Relaxed structures from a DFT study of these cases:
- dicarbonyl(cyclopentadienyl)(ethyl)ruthenium adsorbed on Si(100)-(2×1), with one H on each dimer atom
- the reaction Si-H* + RuCpEt(CO)2 → Si-RuEt(CO)2* + CpH (RuCpEt(CO)2 = dicarbonyl(cyclopentadienyl)(ethyl)ruthenium) on Si(100)-(2×1), with one H on each dimer atom
- the reaction Si-H* + RuCpEt(CO)2 → Si-Ru(C5H5)(CO)2* + C2H6 (RuCpEt(CO)2 = dicarbonyl(cyclopentadienyl)(ethyl)ruthenium) on Si(100)-(2×1), with one H on each dimer atom
- the reaction Si-H* + RuCpEt(CO)2 → Si-Et* + RuH(C5H5)(CO)2 (RuCpEt(CO)2 = dicarbonyl(cyclopentadienyl)(ethyl)ruthenium) on Si(100)-(2×1), with one H on each dimer atom
- the reaction RuCpEt(CO)2 → Ru(C5H5)(CO)2* + Et* (opening one of the surface's Si-Si bonds; RuCpEt(CO)2 = dicarbonyl(cyclopentadienyl)(ethyl)ruthenium) on Si(100)-(2×1), with one H on each dimer atom
- the reaction RuCpEt(CO)2 → Ru(C5H5)Et(CO)* + CO (RuCpEt(CO)2 = dicarbonyl(cyclopentadienyl)(ethyl)ruthenium) on Si(100)-(2×1), with one H on each dimer atom

They can include metastable forms and reference structures, such as a clean host or a free molecule. Learned potentials proposed many of the starting structures, and made any amorphous part.

A slab (C9H34O2RuSi56), relaxed in r2SCAN+rVV10 with the first 32 atoms held:
102
Lattice="10.8715 0 0 0 10.8715 0 0 0 32.5" pbc="T T F"
H 0.806 0.806 6.006
H 6.239 0.804 6
H 1.912 1.912 6.006
H 7.35 1.914 6
H 3.524 3.524 6.006
H 8.957 3.522 6
H 4.63 4.63 6.006
H 10.068 4.632 6
H 0.804 6.239 6
H 6.242 6.242 6.006
H 7.348 7.348 6.006
H 1.914 7.35 6
H 3.522 8.957 6
H 8.959 8.959 6.006
H 4.632 10.068 6
H 10.066 10.066 6.006
Si 0 0 6.928
Si 5.436 0 6.928
Si 2.718 2.718 6.928
Si 8.154 2.718 6.928
Si 0 5.436 6.928
Si 5.436 5.436 6.928
Si 2.718 8.154 6.928
Si 8.154 8.154 6.928
Si 4.077 1.359 8.287
Si 9.513 1.359 8.287
Si 1.359 4.077 8.287
Si 6.795 4.077 8.287
Si 4.077 6.795 8.287
Si 9.513 6.795 8.287
Si 1.359 9.513 8.287
Si 6.795 9.513 8.287
Si 8.13 0.023 9.642
Si 5.458 2.695 9.643
Si 10.849 2.741 9.644
Si 8.176 5.414 9.644
Si 2.695 5.46 9.643
Si 0.025 8.13 9.644
Si 5.412 8.177 9.644
Si 2.741 10.848 9.645
Si 1.359 1.358 10.919
Si 4.078 4.079 10.916
Si 6.793 6.795 10.919
Si 9.513 9.513 10.915
Si 6.793 1.357 11.082
Si 9.515 4.079 11.083
Si 1.364 6.798 11.085
Si 4.073 9.508 11.087
Si 2.718 2.721 12.23
Si 5.431 5.439 12.237
Si 8.155 8.154 12.23
Si 0 10.868 12.233
Si 8.152 2.717 12.478
Si 0.005 5.44 12.482
Si 2.719 8.152 12.499
Si 5.433 10.868 12.483
Si 9.585 1.285 13.717
Si 4 1.436 13.72
Si 1.44 4.006 13.724
Si 6.72 4.15 13.717
Si 4.155 6.716 13.743
Si 9.441 6.874 13.721
Si 6.87 9.433 13.722
Si 1.276 9.586 13.733
Si 2.195 0.521 14.926
Si 0.498 2.222 14.934
Si 4.934 3.221 14.939
Si 7.659 5.933 14.935
Si 5.961 7.634 14.943
Si 8.657 10.368 14.936
Si 3.23 4.92 14.955
Si 10.354 8.664 14.951
H 2.56 0.165 16.326
H 0.127 2.591 16.333
H 5.321 2.841 16.331
H 8.036 5.557 16.33
H 5.624 8.005 16.349
H 8.28 10.752 16.332
H 2.856 5.266 16.357
H 10.698 8.289 16.353
O 2.65 8.141 16.478
H 5.551 10.814 16.729
C 3.17 8.611 17.397
C 5.407 10.838 17.799
H 3.652 1.34 18.034
H 0.918 10.165 18.214
C 4.387 0.696 18.487
H 7.035 9.516 18.551
Ru 4.038 9.333 18.849
C 6.188 10.152 18.757
H 1.574 0.545 19.261
C 1.168 10.402 19.251
C 4.268 7.627 19.524
H 1.675 8.395 19.834
C 2.127 9.387 19.846
H 0.227 10.426 19.815
C 4.553 0.456 19.878
O 4.435 6.567 19.942
C 5.649 10.449 20.051
H 3.929 0.851 20.664
H 2.352 9.622 20.889
H 6.022 10.079 20.993

A slab (C9H34O2RuSi56), relaxed in r2SCAN+rVV10 with the first 32 atoms held:
102
Lattice="10.8715 0 0 0 10.8715 0 0 0 32.5" pbc="T T F"
H 0.806 0.806 6.006
H 6.239 0.804 6
H 1.912 1.912 6.006
H 7.35 1.914 6
H 3.524 3.524 6.006
H 8.957 3.522 6
H 4.63 4.63 6.006
H 10.068 4.632 6
H 0.804 6.239 6
H 6.242 6.242 6.006
H 7.348 7.348 6.006
H 1.914 7.35 6
H 3.522 8.957 6
H 8.959 8.959 6.006
H 4.632 10.068 6
H 10.066 10.066 6.006
Si 0 0 6.928
Si 5.436 0 6.928
Si 2.718 2.718 6.928
Si 8.154 2.718 6.928
Si 0 5.436 6.928
Si 5.436 5.436 6.928
Si 2.718 8.154 6.928
Si 8.154 8.154 6.928
Si 4.077 1.359 8.287
Si 9.513 1.359 8.287
Si 1.359 4.077 8.287
Si 6.795 4.077 8.287
Si 4.077 6.795 8.287
Si 9.513 6.795 8.287
Si 1.359 9.513 8.287
Si 6.795 9.513 8.287
Si 8.129 0.024 9.644
Si 5.459 2.694 9.643
Si 10.849 2.741 9.644
Si 8.176 5.413 9.644
Si 2.695 5.459 9.643
Si 0.024 8.131 9.642
Si 5.413 8.178 9.645
Si 2.742 10.849 9.645
Si 1.361 1.36 10.919
Si 4.076 4.075 10.916
Si 6.795 6.796 10.919
Si 9.512 9.512 10.915
Si 6.79 1.356 11.085
Si 9.511 4.075 11.083
Si 1.361 6.797 11.082
Si 4.081 9.517 11.087
Si 10.869 0 12.229
Si 2.722 2.716 12.236
Si 5.436 5.433 12.23
Si 8.153 8.158 12.233
Si 5.435 0.002 12.499
Si 8.148 2.714 12.482
Si 0.001 5.437 12.477
Si 2.721 8.158 12.483
Si 9.584 1.281 13.72
Si 3.999 1.439 13.742
Si 1.434 4.005 13.717
Si 6.714 4.148 13.723
Si 4.154 6.719 13.721
Si 9.44 6.869 13.717
Si 6.878 9.439 13.734
Si 1.284 9.593 13.722
Si 2.191 0.522 14.941
Si 0.494 2.222 14.934
Si 3.22 4.933 14.939
Si 7.656 5.932 14.934
Si 5.959 7.632 14.928
Si 10.368 8.657 14.936
Si 4.924 3.234 14.955
Si 8.671 10.362 14.951
H 2.528 0.152 16.347
H 0.117 2.598 16.329
H 2.834 5.315 16.332
H 8.028 5.562 16.333
H 5.594 7.986 16.329
H 10.745 8.274 16.331
H 5.298 2.888 16.356
H 8.328 10.737 16.353
O 5.502 0.006 16.461
H 2.578 8.218 16.739
C 4.973 10.424 17.383
C 2.723 8.21 17.81
H 4.48 6.844 18.065
H 7.215 8.897 18.269
C 3.744 7.493 18.509
H 1.092 9.541 18.541
C 1.94 8.909 18.758
Ru 4.086 9.735 18.839
H 6.548 7.671 19.339
C 6.952 8.685 19.309
C 3.84 0.587 19.46
O 3.666 1.66 19.84
H 6.433 10.706 19.835
C 3.576 7.752 19.896
H 7.886 8.678 19.886
C 5.982 9.713 19.865
C 2.479 8.631 20.056
H 4.201 7.371 20.689
H 5.743 9.503 20.91
H 2.103 9.014 20.993

A slab (C9H34O2RuSi56), relaxed in r2SCAN+rVV10 with the first 32 atoms held:
102
Lattice="10.8715 0 0 0 10.8715 0 0 0 32.5" pbc="T T F"
H 0.806 0.806 6.006
H 6.239 0.804 6
H 1.912 1.912 6.006
H 7.35 1.914 6
H 3.524 3.524 6.006
H 8.957 3.522 6
H 4.63 4.63 6.006
H 10.068 4.632 6
H 0.804 6.239 6
H 6.242 6.242 6.006
H 7.348 7.348 6.006
H 1.914 7.35 6
H 3.522 8.957 6
H 8.959 8.959 6.006
H 4.632 10.068 6
H 10.066 10.066 6.006
Si 0 0 6.928
Si 5.436 0 6.928
Si 2.718 2.718 6.928
Si 8.154 2.718 6.928
Si 0 5.436 6.928
Si 5.436 5.436 6.928
Si 2.718 8.154 6.928
Si 8.154 8.154 6.928
Si 4.077 1.359 8.287
Si 9.513 1.359 8.287
Si 1.359 4.077 8.287
Si 6.795 4.077 8.287
Si 4.077 6.795 8.287
Si 9.513 6.795 8.287
Si 1.359 9.513 8.287
Si 6.795 9.513 8.287
Si 8.132 0.023 9.644
Si 5.458 2.696 9.644
Si 10.85 2.741 9.644
Si 8.179 5.413 9.642
Si 2.694 5.46 9.645
Si 0.024 8.13 9.645
Si 5.412 8.177 9.643
Si 2.741 10.848 9.643
Si 1.358 1.358 10.918
Si 4.076 4.078 10.92
Si 6.796 6.795 10.914
Si 9.514 9.512 10.919
Si 6.794 1.359 11.082
Si 9.518 4.081 11.083
Si 1.36 6.796 11.088
Si 4.071 9.508 11.084
Si 2.714 2.719 12.234
Si 5.438 5.439 12.231
Si 8.153 8.154 12.232
Si 0.004 10.867 12.236
Si 8.158 2.721 12.476
Si 0.002 5.44 12.492
Si 2.714 8.153 12.495
Si 5.431 10.868 12.477
Si 9.588 1.286 13.715
Si 3.997 1.427 13.718
Si 1.434 4 13.735
Si 6.728 4.155 13.715
Si 4.157 6.719 13.728
Si 9.436 6.876 13.73
Si 6.863 9.436 13.719
Si 1.28 9.589 13.742
Si 2.211 0.51 14.95
Si 0.504 2.205 14.942
Si 4.944 3.211 14.924
Si 3.25 4.911 14.926
Si 7.644 5.946 14.94
Si 5.944 7.648 14.946
Si 10.34 8.681 14.944
Si 8.643 10.38 14.933
H 2.59 0.16 16.35
H 0.117 2.559 16.34
H 5.315 2.842 16.325
H 2.921 5.259 16.336
H 8.009 5.573 16.339
H 5.583 8.02 16.345
H 8.267 10.759 16.328
H 10.67 8.328 16.353
O 2.624 8.127 16.62
H 10.809 6.041 16.863
H 0.952 4.657 17.237
C 2.195 7.525 17.507
H 9.429 4.139 17.733
C 0.304 5.416 17.68
C 10.011 4.774 18.413
H 4.111 4.921 18.61
H 9.327 5.519 18.824
Ru 1.605 6.559 18.965
H 10.339 4.139 19.239
C 0.195 7.73 19.206
H 1.913 3.616 19.416
C 3.434 5.24 19.387
O 10.191 8.458 19.379
C 2.284 4.542 19.829
H 4.33 7.174 20.083
C 3.552 6.432 20.174
C 1.671 5.294 20.866
C 2.469 6.465 21.081
H 0.783 5.019 21.413
H 2.273 7.238 21.808

A slab (C9H34O2RuSi56), relaxed in r2SCAN+rVV10 with the first 32 atoms held:
102
Lattice="10.8715 0 0 0 10.8715 0 0 0 32.5" pbc="T T F"
H 0.806 0.806 6.006
H 6.239 0.804 6
H 1.912 1.912 6.006
H 7.35 1.914 6
H 3.524 3.524 6.006
H 8.957 3.522 6
H 4.63 4.63 6.006
H 10.068 4.632 6
H 0.804 6.239 6
H 6.242 6.242 6.006
H 7.348 7.348 6.006
H 1.914 7.35 6
H 3.522 8.957 6
H 8.959 8.959 6.006
H 4.632 10.068 6
H 10.066 10.066 6.006
Si 0 0 6.928
Si 5.436 0 6.928
Si 2.718 2.718 6.928
Si 8.154 2.718 6.928
Si 0 5.436 6.928
Si 5.436 5.436 6.928
Si 2.718 8.154 6.928
Si 8.154 8.154 6.928
Si 4.077 1.359 8.287
Si 9.513 1.359 8.287
Si 1.359 4.077 8.287
Si 6.795 4.077 8.287
Si 4.077 6.795 8.287
Si 9.513 6.795 8.287
Si 1.359 9.513 8.287
Si 6.795 9.513 8.287
Si 8.13 0.023 9.643
Si 5.459 2.694 9.643
Si 10.849 2.74 9.644
Si 8.176 5.413 9.644
Si 2.696 5.459 9.643
Si 0.025 8.131 9.642
Si 5.412 8.178 9.645
Si 2.742 10.848 9.645
Si 1.36 1.359 10.919
Si 4.076 4.075 10.917
Si 6.794 6.796 10.919
Si 9.514 9.513 10.914
Si 6.789 1.354 11.084
Si 9.512 4.076 11.082
Si 1.364 6.799 11.082
Si 4.078 9.515 11.088
Si -0.001 0 12.232
Si 2.722 2.714 12.236
Si 5.432 5.436 12.233
Si 8.156 8.157 12.23
Si 5.433 0 12.496
Si 8.149 2.713 12.478
Si 0.005 5.438 12.475
Si 2.721 8.157 12.49
Si 9.582 1.282 13.72
Si 3.998 1.436 13.741
Si 1.434 4.004 13.716
Si 6.715 4.145 13.717
Si 4.152 6.718 13.733
Si 9.446 6.872 13.714
Si 6.876 9.436 13.728
Si 1.283 9.593 13.728
Si 2.188 0.526 14.942
Si 0.491 2.225 14.933
Si 4.927 3.23 14.95
Si 3.221 4.926 14.942
Si 7.662 5.928 14.923
Si 5.967 7.628 14.926
Si 10.365 8.662 14.939
Si 8.664 10.363 14.946
H 2.519 0.168 16.35
H 0.115 2.603 16.329
H 5.308 2.879 16.349
H 2.833 5.285 16.339
H 8.033 5.56 16.324
H 5.636 7.975 16.336
H 10.732 8.286 16.336
H 8.304 10.736 16.346
O 5.361 10.846 16.568
H 2.729 8.741 16.864
H 3.703 7.359 17.338
C 4.947 10.266 17.476
C 3.065 8.157 17.724
H 1.301 6.908 17.824
C 1.873 7.585 18.47
H 6.822 7.616 18.628
H 1.189 8.368 18.804
Ru 4.373 9.341 18.965
C 2.97 10.524 19.185
O 2.101 0.392 19.346
H 2.171 7.013 19.351
C 6.176 7.993 19.406
H 4.615 6.415 19.561
C 5.021 7.35 19.916
H 7.14 9.936 19.975
C 6.347 9.22 20.127
C 4.458 8.17 20.928
C 5.292 9.329 21.06
H 3.58 7.948 21.512
H 5.137 10.142 21.752

A slab (C9H34O2RuSi56), relaxed in r2SCAN+rVV10 with the first 32 atoms held:
102
Lattice="10.8715 0 0 0 10.8715 0 0 0 32.5" pbc="T T F"
H 0.806 0.806 6.006
H 6.239 0.804 6
H 1.912 1.912 6.006
H 7.35 1.914 6
H 3.524 3.524 6.006
H 8.957 3.522 6
H 4.63 4.63 6.006
H 10.068 4.632 6
H 0.804 6.239 6
H 6.242 6.242 6.006
H 7.348 7.348 6.006
H 1.914 7.35 6
H 3.522 8.957 6
H 8.959 8.959 6.006
H 4.632 10.068 6
H 10.066 10.066 6.006
Si 0 0 6.928
Si 5.436 0 6.928
Si 2.718 2.718 6.928
Si 8.154 2.718 6.928
Si 0 5.436 6.928
Si 5.436 5.436 6.928
Si 2.718 8.154 6.928
Si 8.154 8.154 6.928
Si 4.077 1.359 8.287
Si 9.513 1.359 8.287
Si 1.359 4.077 8.287
Si 6.795 4.077 8.287
Si 4.077 6.795 8.287
Si 9.513 6.795 8.287
Si 1.359 9.513 8.287
Si 6.795 9.513 8.287
Si 8.131 0.023 9.643
Si 5.458 2.695 9.645
Si 10.849 2.742 9.642
Si 8.177 5.413 9.643
Si 2.696 5.459 9.644
Si 0.025 8.13 9.645
Si 5.412 8.177 9.642
Si 2.741 10.848 9.644
Si 1.36 1.361 10.915
Si 4.077 4.078 10.92
Si 6.791 6.793 10.915
Si 9.514 9.513 10.917
Si 6.794 1.358 11.084
Si 9.515 4.078 11.082
Si 1.364 6.797 11.087
Si 4.074 9.508 11.085
Si 0.004 0.002 12.23
Si 2.717 2.719 12.234
Si 5.434 5.439 12.238
Si 8.15 8.153 12.227
Si 8.154 2.72 12.479
Si 0.005 5.436 12.484
Si 2.722 8.15 12.497
Si 5.432 10.867 12.482
Si 9.589 1.288 13.717
Si 4 1.432 13.722
Si 1.439 4.004 13.731
Si 6.723 4.152 13.721
Si 4.158 6.715 13.743
Si 9.434 6.868 13.715
Si 6.865 9.431 13.721
Si 1.285 9.594 13.726
Si 2.207 0.514 14.945
Si 0.504 2.213 14.941
Si 4.938 3.214 14.938
Si 7.655 5.938 14.942
Si 10.351 8.672 14.914
Si 8.653 10.371 14.927
Si 3.238 4.915 14.952
Si 5.954 7.641 14.954
H 2.58 0.16 16.348
H 0.123 2.58 16.339
H 5.317 2.833 16.332
H 8.037 5.556 16.334
H 10.705 8.301 16.311
H 8.287 10.74 16.33
H 2.873 5.257 16.357
H 5.606 8.019 16.355
O 2.712 8.124 16.387
H 0.434 5.962 16.9
C 2.287 8.094 17.462
H 10.653 4.681 17.919
C 0.078 5.738 17.91
H 10.045 6.329 18.068
H 9.764 8.995 18.263
H 0.796 0.023 18.479
H 2.048 5.439 18.722
C 1.147 6.009 18.953
C 10.446 9.117 19.09
Ru 1.628 8.1 19.181
C 0.576 10.133 19.212
C 3.284 7.571 19.807
H 0.815 5.692 19.945
O 4.315 7.257 20.213
C 10.484 8.331 20.269
H 9.864 7.472 20.473
C 1.227 9.963 20.456
H 2.029 10.571 20.842
C 0.634 8.834 21.112
H 0.904 8.45 22.082

A slab (C9H34O2RuSi56), relaxed in r2SCAN+rVV10 with the first 32 atoms held:
102
Lattice="10.8715 0 0 0 10.8715 0 0 0 32.5" pbc="T T F"
H 0.806 0.806 6.006
H 6.239 0.804 6
H 1.912 1.912 6.006
H 7.35 1.914 6
H 3.524 3.524 6.006
H 8.957 3.522 6
H 4.63 4.63 6.006
H 10.068 4.632 6
H 0.804 6.239 6
H 6.242 6.242 6.006
H 7.348 7.348 6.006
H 1.914 7.35 6
H 3.522 8.957 6
H 8.959 8.959 6.006
H 4.632 10.068 6
H 10.066 10.066 6.006
Si 0 0 6.928
Si 5.436 0 6.928
Si 2.718 2.718 6.928
Si 8.154 2.718 6.928
Si 0 5.436 6.928
Si 5.436 5.436 6.928
Si 2.718 8.154 6.928
Si 8.154 8.154 6.928
Si 4.077 1.359 8.287
Si 9.513 1.359 8.287
Si 1.359 4.077 8.287
Si 6.795 4.077 8.287
Si 4.077 6.795 8.287
Si 9.513 6.795 8.287
Si 1.359 9.513 8.287
Si 6.795 9.513 8.287
Si 8.131 0.023 9.644
Si 5.458 2.695 9.644
Si 10.849 2.741 9.643
Si 8.177 5.413 9.642
Si 2.695 5.46 9.645
Si 0.025 8.131 9.644
Si 5.411 8.178 9.644
Si 2.741 10.848 9.643
Si 1.358 1.357 10.917
Si 4.077 4.079 10.919
Si 6.794 6.795 10.915
Si 9.515 9.513 10.919
Si 6.793 1.358 11.084
Si 9.514 4.079 11.082
Si 1.363 6.8 11.087
Si 4.072 9.509 11.086
Si 2.718 2.715 12.23
Si 5.436 5.44 12.234
Si 8.151 8.155 12.23
Si 0.005 10.868 12.237
Si 8.155 2.719 12.478
Si 0.002 5.44 12.482
Si 2.717 8.156 12.499
Si 5.431 10.868 12.482
Si 9.587 1.286 13.717
Si 3.996 1.43 13.723
Si 1.436 4.001 13.719
Si 6.722 4.152 13.719
Si 4.16 6.722 13.734
Si 9.437 6.875 13.722
Si 6.866 9.435 13.722
Si 1.282 9.592 13.744
Si 0.502 2.215 14.938
Si 4.937 3.215 14.935
Si 3.24 4.915 14.926
Si 7.65 5.94 14.938
Si 10.346 8.674 14.942
Si 8.649 10.375 14.935
Si 2.206 0.517 14.955
Si 5.953 7.644 14.952
H 0.114 2.598 16.329
H 5.309 2.845 16.334
H 2.873 5.27 16.326
H 8.029 5.558 16.333
H 10.68 8.301 16.349
H 8.275 10.751 16.332
H 2.582 0.172 16.356
H 5.608 8.02 16.354
O 2.772 8.165 16.47
H 10.759 5.48 16.745
C 2.259 7.696 17.393
C 0.037 5.46 17.815
H 1.804 4.101 18.047
H 4.511 6.155 18.194
C 1.065 4.741 18.501
H 9.274 6.773 18.57
C 10.126 6.143 18.775
Ru 1.401 6.976 18.852
C 4.278 5.924 19.237
H 3.881 4.907 19.259
C 1.162 8.685 19.518
H 5.227 5.912 19.787
C 3.318 6.936 19.837
H 3.766 7.93 19.818
C 0.903 4.984 19.892
O 0.991 9.746 19.932
C 10.673 5.854 20.067
H 1.534 4.597 20.677
H 3.103 6.703 20.882
H 10.299 6.224 21.008

A slab (C7H28O2RuSi56), relaxed in r2SCAN+rVV10 with the first 32 atoms held:
94
Lattice="10.8715 0 0 0 10.8715 0 0 0 32.5" pbc="T T F"
H 0.806 0.806 6.005
H 6.239 0.804 6
H 1.912 1.912 6.005
H 7.35 1.914 6
H 3.524 3.524 6.005
H 8.957 3.522 6
H 4.63 4.63 6.005
H 10.068 4.632 6
H 0.804 6.239 6
H 6.242 6.242 6.005
H 7.348 7.348 6.005
H 1.914 7.35 6
H 3.522 8.957 6
H 8.959 8.959 6.005
H 4.632 10.068 6
H 10.066 10.066 6.005
Si 0 0 6.928
Si 5.436 0 6.928
Si 2.718 2.718 6.928
Si 8.154 2.718 6.928
Si 0 5.436 6.928
Si 5.436 5.436 6.928
Si 2.718 8.154 6.928
Si 8.154 8.154 6.928
Si 4.077 1.359 8.287
Si 9.513 1.359 8.287
Si 1.359 4.077 8.287
Si 6.795 4.077 8.287
Si 4.077 6.795 8.287
Si 9.513 6.795 8.287
Si 1.359 9.513 8.287
Si 6.795 9.513 8.287
Si 8.127 0.027 9.642
Si 5.461 2.693 9.644
Si 10.848 2.741 9.643
Si 8.176 5.412 9.647
Si 2.697 5.456 9.642
Si 0.023 8.131 9.64
Si 5.412 8.178 9.643
Si 2.742 10.849 9.646
Si 1.357 1.361 10.918
Si 4.08 4.074 10.918
Si 6.793 6.798 10.919
Si 9.511 9.515 10.908
Si 6.794 1.36 11.091
Si 9.508 4.068 11.087
Si 1.36 6.793 11.076
Si 4.086 9.517 11.087
Si 10.861 0.002 12.227
Si 2.722 2.714 12.235
Si 5.44 5.432 12.235
Si 8.15 8.167 12.227
Si 8.156 2.706 12.501
Si 0 5.432 12.471
Si 2.722 8.153 12.472
Si 5.448 10.87 12.502
Si 9.574 1.246 13.744
Si 4.002 1.433 13.736
Si 1.432 4.001 13.716
Si 6.721 4.152 13.736
Si 4.153 6.722 13.716
Si 9.434 6.87 13.695
Si 6.907 9.454 13.748
Si 1.283 9.589 13.698
Si 2.197 0.504 14.929
Si 0.505 2.204 14.921
Si 4.915 3.239 14.945
Si 3.215 4.939 14.934
Si 7.649 5.959 14.929
Si 5.949 7.651 14.922
Si 10.37 8.653 14.903
Si 8.657 10.372 15.08
H 10.84 8.177 16.24
H 2.518 0.124 16.337
H 0.173 2.569 16.333
H 2.837 5.316 16.331
H 8.031 5.643 16.337
H 5.582 7.979 16.334
H 5.272 2.88 16.351
O 8.234 2.946 16.584
O 5.23 10.78 16.633
C 8.185 1.833 16.867
C 6.346 10.84 16.902
Ru 8.127 0.063 17.405
H 0.099 10.012 17.68
H 9.057 8.102 17.772
C 10.055 10.055 18.247
C 9.043 9.045 18.296
C 9.647 0.245 19.096
C 8.024 9.497 19.175
H 10.194 1.161 19.259
H 7.116 8.963 19.411
C 8.393 10.777 19.679
H 7.825 0.508 20.369

A slab (C4H28O2RuSi56), relaxed in r2SCAN+rVV10 with the first 32 atoms held:
91
Lattice="10.8715 0 0 0 10.8715 0 0 0 32.5" pbc="T T F"
H 0.806 0.806 6.006
H 6.239 0.804 6
H 1.912 1.912 6.006
H 7.35 1.914 6
H 3.524 3.524 6.006
H 8.957 3.522 6
H 4.63 4.63 6.006
H 10.068 4.632 6
H 0.804 6.239 6
H 6.242 6.242 6.006
H 7.348 7.348 6.006
H 1.914 7.35 6
H 3.522 8.957 6
H 8.959 8.959 6.006
H 4.632 10.068 6
H 10.066 10.066 6.006
Si 0 0 6.928
Si 5.436 0 6.928
Si 2.718 2.718 6.928
Si 8.154 2.718 6.928
Si 0 5.436 6.928
Si 5.436 5.436 6.928
Si 2.718 8.154 6.928
Si 8.154 8.154 6.928
Si 4.077 1.359 8.287
Si 9.513 1.359 8.287
Si 1.359 4.077 8.287
Si 6.795 4.077 8.287
Si 4.077 6.795 8.287
Si 9.513 6.795 8.287
Si 1.359 9.513 8.287
Si 6.795 9.513 8.287
Si 8.13 0.022 9.641
Si 5.46 2.697 9.646
Si 10.85 2.741 9.643
Si 2.702 5.457 9.642
Si 0.024 8.132 9.636
Si 5.411 8.176 9.647
Si 2.743 10.846 9.645
Si 8.168 5.418 9.651
Si 1.362 1.359 10.917
Si 4.084 4.083 10.928
Si 6.78 6.796 10.938
Si 9.517 9.515 10.91
Si 6.789 1.349 11.081
Si 9.513 4.078 11.079
Si 1.363 6.799 11.066
Si 4.078 9.51 11.089
Si 0.002 0.001 12.23
Si 2.728 2.712 12.231
Si 8.163 8.155 12.225
Si 5.426 5.44 12.278
Si 8.151 2.71 12.466
Si 0.017 5.442 12.461
Si 2.706 8.154 12.482
Si 5.435 10.862 12.496
Si 9.593 1.297 13.709
Si 4.002 1.432 13.738
Si 1.454 4.018 13.702
Si 6.732 4.135 13.726
Si 9.465 6.874 13.698
Si 6.9 9.444 13.726
Si 1.279 9.593 13.733
Si 4.138 6.756 13.771
Si 2.182 0.535 14.94
Si 0.498 2.247 14.921
Si 7.718 5.903 14.918
Si 6.06 7.607 14.919
Si 10.355 8.668 14.939
Si 8.676 10.386 14.939
Si 4.95 3.212 14.957
Si 3.233 4.898 14.987
H 0.121 2.621 16.316
H 8.104 5.532 16.31
Ru 4.137 7.716 16.317
H 10.692 8.289 16.337
H 4.576 10.159 16.338
H 8.302 10.764 16.334
H 2.499 0.19 16.355
H 5.323 2.828 16.35
H 2.772 5.06 16.396
C 4.844 9.494 17.178
C 2.478 7.692 17.314
H 5.93 9.49 17.26
C 5.043 6.684 17.485
O 1.623 7.542 18.064
O 5.596 5.998 18.232
H 3.132 10.04 18.403
C 4.218 9.949 18.474
H 4.611 0.059 18.765
H 4.443 9.257 19.288

A slab (C4H28O2RuSi56), relaxed in r2SCAN+rVV10 with the first 32 atoms held:
91
Lattice="10.8715 0 0 0 10.8715 0 0 0 32.5" pbc="T T F"
H 0.806 0.806 6.006
H 6.239 0.804 6
H 1.912 1.912 6.006
H 7.35 1.914 6
H 3.524 3.524 6.006
H 8.957 3.522 6
H 4.63 4.63 6.006
H 10.068 4.632 6
H 0.804 6.239 6
H 6.242 6.242 6.006
H 7.348 7.348 6.006
H 1.914 7.35 6
H 3.522 8.957 6
H 8.959 8.959 6.006
H 4.632 10.068 6
H 10.066 10.066 6.006
Si 0 0 6.928
Si 5.436 0 6.928
Si 2.718 2.718 6.928
Si 8.154 2.718 6.928
Si 0 5.436 6.928
Si 5.436 5.436 6.928
Si 2.718 8.154 6.928
Si 8.154 8.154 6.928
Si 4.077 1.359 8.287
Si 9.513 1.359 8.287
Si 1.359 4.077 8.287
Si 6.795 4.077 8.287
Si 4.077 6.795 8.287
Si 9.513 6.795 8.287
Si 1.359 9.513 8.287
Si 6.795 9.513 8.287
Si 8.129 0.018 9.641
Si 10.855 2.739 9.642
Si 8.183 5.41 9.647
Si 2.705 5.455 9.64
Si 0.006 8.136 9.638
Si 5.414 8.174 9.64
Si 2.737 10.866 9.645
Si 5.457 2.692 9.656
Si 1.365 1.377 10.939
Si 4.082 4.085 10.942
Si 6.802 6.8 10.919
Si 9.502 9.515 10.929
Si 1.351 6.794 11.046
Si 6.785 1.328 11.087
Si 9.531 4.072 11.082
Si 4.079 9.525 11.063
Si 0.005 10.868 12.235
Si 2.727 2.737 12.277
Si 5.478 5.429 12.255
Si 8.142 8.15 12.253
Si 8.172 2.682 12.446
Si 2.681 8.185 12.415
Si 0.041 5.435 12.474
Si 5.434 10.828 12.513
Si 4.097 6.768 13.645
Si 9.581 1.268 13.714
Si 4.001 1.406 13.738
Si 6.771 4.103 13.696
Si 9.481 6.864 13.685
Si 1.282 9.588 13.735
Si 1.448 4.033 13.796
Si 6.838 9.374 13.801
Si 2.177 0.528 14.95
Si 0.476 2.221 14.947
Si 4.987 3.181 14.914
Si 3.363 4.929 14.882
Si 7.761 5.854 14.894
Si 5.993 7.435 14.905
Si 10.355 8.655 14.932
Si 8.654 10.352 14.944
H 4.263 9.757 15.879
H 0.088 2.563 16.347
H 5.336 2.864 16.33
H 8.125 5.495 16.296
Ru 4.066 7.093 16.288
H 10.674 8.273 16.33
H 8.317 10.741 16.346
H 2.487 0.195 16.365
H 3.323 5.417 16.411
C 4.661 9.175 16.717
H 5.748 9.273 16.681
C 2.411 7.521 17.213
C 5.188 6.577 17.653
O 1.579 7.75 17.968
C 4.204 9.738 18.051
H 3.12 9.809 18.136
H 4.608 10.747 18.188
O 5.882 6.24 18.508
H 4.559 9.129 18.885
